Relaxed structures: Fd-3m Ge(110) on Pnma Sr3SiO(100)

3 cells of Ge(110) on 1 of Sr3SiO(100), with [1-1-2] along [001]; the film is strained by +2.8% and +2.6% in the plane and −1.3% along its normal. The learned potential PET-MAD placed the film on the substrate, for up to three pairs of terminations. DFT then relaxed up to 6 Å on each side of the interface, with the rest of the substrate held and the rest of the film rigid, and the same atoms of each slab alone.

The interface (Ge66H6O14Si14Sr42), relaxed in r2SCAN+rVV10:
142
Lattice="7.1204 0 0 0 10.0566 0 0 0 60.48" pbc="T T F"
Sr 1.285 0.062 7.065
Sr 1.285 4.967 7.064
Sr 3.932 2.515 8.135
O 3.379 0.053 8.356
O 3.379 4.97 8.354
Sr 3.501 7.544 8.381
Si 0.223 7.542 8.497
Si 0.118 2.514 8.611
Sr 5.576 5.193 9.802
Sr 5.574 9.891 9.803
Sr 2.043 0.248 10.417
Sr 2.043 4.779 10.416
Si 3.635 7.543 11.769
O 7.112 0.012 11.913
Sr 6.735 2.515 11.9
O 7.113 5.014 11.912
Sr 0.329 7.543 11.884
Si 3.574 2.515 12.073
Sr 5.162 5.318 13.489
Sr 5.162 9.767 13.489
Sr 1.602 0.29 13.843
Sr 1.602 4.738 13.843
Si 7.096 7.543 15.325
O 3.56 0 15.443
Sr 3.958 2.514 15.398
O 3.56 5.028 15.443
Sr 3.163 7.543 15.487
Si 0.025 2.514 15.56
Sr 5.519 5.318 17.043
Sr 5.519 9.767 17.043
Sr 1.958 0.29 17.396
Sr 1.958 4.738 17.396
Si 3.585 7.543 18.879
O 0 0 18.996
Sr 6.723 2.514 18.952
O 0 5.028 18.996
Sr 0.398 7.543 19.041
Si 3.535 2.514 19.113
Sr 5.162 5.318 20.596
Sr 5.162 9.767 20.596
Sr 1.602 0.29 20.95
Sr 1.602 4.738 20.95
Si 7.096 7.543 22.433
O 3.56 0 22.55
Sr 3.958 2.514 22.505
O 3.56 5.028 22.55
Sr 3.163 7.543 22.594
Si 0.025 2.514 22.667
Sr 5.519 5.318 24.15
Sr 5.519 9.767 24.15
Sr 1.958 0.29 24.503
Sr 1.958 4.738 24.503
Sr 6.841 2.528 25.952
Si 3.567 7.536 25.969
Si 3.547 2.517 26.131
O 0.011 5.024 26.111
Sr 0.324 7.515 26.144
O 0.038 10.041 26.063
Sr 5.071 9.995 27.548
Sr 5.057 5.084 27.674
Sr 1.542 0.202 28.133
Sr 1.44 4.803 28.343
Si 6.633 2.326 29.126
Sr 3.171 7.603 29.35
O 3.624 10.047 29.373
O 3.558 5.084 29.488
Si 6.909 7.466 29.527
Sr 3.435 2.48 29.924
Sr 5.518 9.794 31.125
Ge 6.731 2.959 31.319
Sr 4.856 5.558 31.502
Ge 0.663 7.155 31.935
Ge 1.274 4.634 32.118
Ge 2.552 0.664 32.37
Ge 2.994 8.144 32.393
Ge 4.803 2.264 32.962
Ge 6.372 8.008 34.123
Ge 6.281 0.603 34.383
Ge 1.599 3.804 34.448
Ge 4.005 7.069 34.372
Ge 1.552 1.331 34.479
Ge 4.01 4.366 34.493
Ge 0.409 7.197 36.284
Ge 2.782 0.403 36.398
Ge 0.424 4.681 36.408
Ge 2.812 7.933 36.382
Ge 5.135 1.25 36.453
Ge 5.241 3.739 36.485
Ge 6.38 0.419 38.379
Ge 1.61 1.272 38.378
Ge 1.634 3.771 38.379
Ge 3.983 4.624 38.378
Ge 4.007 7.123 38.379
Ge 6.357 7.977 38.378
Ge 2.82 0.419 40.353
Ge 5.17 1.272 40.352
Ge 5.194 3.771 40.353
Ge 0.423 4.624 40.352
Ge 0.447 7.123 40.353
Ge 2.797 7.977 40.352
Ge 6.38 0.419 42.327
Ge 1.61 1.272 42.327
Ge 1.634 3.771 42.327
Ge 3.983 4.624 42.327
Ge 4.007 7.123 42.327
Ge 6.357 7.977 42.327
Ge 2.82 0.419 44.301
Ge 5.17 1.272 44.301
Ge 5.194 3.771 44.301
Ge 0.423 4.624 44.301
Ge 0.447 7.123 44.301
Ge 2.797 7.977 44.301
Ge 6.38 0.419 46.276
Ge 1.61 1.272 46.275
Ge 1.634 3.771 46.276
Ge 3.983 4.624 46.275
Ge 4.007 7.123 46.276
Ge 6.357 7.977 46.275
Ge 2.818 0.42 48.25
Ge 5.192 3.773 48.25
Ge 0.445 7.125 48.25
Ge 5.172 1.27 48.25
Ge 0.425 4.622 48.25
Ge 2.798 7.974 48.25
Ge 6.386 0.414 50.223
Ge 1.605 1.272 50.224
Ge 1.639 3.766 50.223
Ge 3.979 4.625 50.224
Ge 4.012 7.118 50.223
Ge 6.352 7.977 50.224
Ge 2.845 0.396 52.145
Ge 5.141 1.287 52.143
Ge 5.218 3.748 52.145
Ge 0.394 4.639 52.143
Ge 0.471 7.101 52.145
Ge 2.768 7.991 52.143
H 5.836 0.794 53.427
H 2.146 0.887 53.428
H 1.089 4.146 53.427
H 4.52 4.239 53.428
H 3.462 7.499 53.427
H 6.893 7.591 53.428

The strained slab of Fd-3m Ge(110) alone (Ge66H6), relaxed in r2SCAN+rVV10:
72
Lattice="7.1204 0 0 0 10.0566 0 0 0 34.56" pbc="T T F"
Ge 5.382 1.082 6.623
Ge 0.198 7.321 6.623
Ge 3.111 0.324 7.399
Ge 5.388 3.486 7.356
Ge 0.194 4.918 7.357
Ge 2.467 8.079 7.399
Ge 6.287 0.438 8.906
Ge 6.415 7.966 8.905
Ge 1.514 1.313 8.966
Ge 1.622 3.788 8.977
Ge 3.961 4.617 8.976
Ge 4.067 7.092 8.966
Ge 2.795 0.432 10.926
Ge 5.163 1.269 10.935
Ge 0.419 7.138 10.934
Ge 2.788 7.974 10.925
Ge 5.177 3.766 10.954
Ge 0.406 4.641 10.954
Ge 6.364 0.426 12.929
Ge 1.593 1.279 12.928
Ge 1.617 3.778 12.929
Ge 3.967 4.632 12.928
Ge 3.99 7.131 12.929
Ge 6.34 7.984 12.928
Ge 2.804 0.426 14.903
Ge 5.154 1.279 14.903
Ge 5.177 3.778 14.903
Ge 0.407 4.632 14.903
Ge 0.43 7.131 14.903
Ge 2.78 7.984 14.903
Ge 6.364 0.426 16.878
Ge 1.593 1.279 16.877
Ge 1.617 3.778 16.878
Ge 3.967 4.632 16.877
Ge 3.99 7.131 16.878
Ge 6.34 7.984 16.877
Ge 2.804 0.426 18.852
Ge 5.154 1.279 18.851
Ge 5.177 3.778 18.852
Ge 0.407 4.632 18.851
Ge 0.43 7.131 18.852
Ge 2.78 7.984 18.851
Ge 6.364 0.426 20.826
Ge 1.593 1.279 20.825
Ge 1.617 3.778 20.826
Ge 3.967 4.632 20.825
Ge 3.99 7.131 20.826
Ge 6.34 7.984 20.825
Ge 2.802 0.428 22.8
Ge 5.155 1.277 22.8
Ge 5.175 3.78 22.8
Ge 0.408 4.629 22.8
Ge 0.428 7.132 22.8
Ge 2.782 7.982 22.8
Ge 6.369 0.421 24.773
Ge 1.589 1.28 24.774
Ge 1.623 3.773 24.773
Ge 3.962 4.632 24.774
Ge 3.996 7.125 24.773
Ge 6.335 7.984 24.774
Ge 2.828 0.403 26.695
Ge 5.125 1.294 26.693
Ge 5.202 3.756 26.695
Ge 0.378 4.646 26.693
Ge 0.455 7.108 26.695
Ge 2.751 7.998 26.693
H 5.819 0.802 27.977
H 2.13 0.894 27.978
H 1.072 4.154 27.977
H 4.503 4.246 27.978
H 3.446 7.506 27.977
H 6.877 7.598 27.978
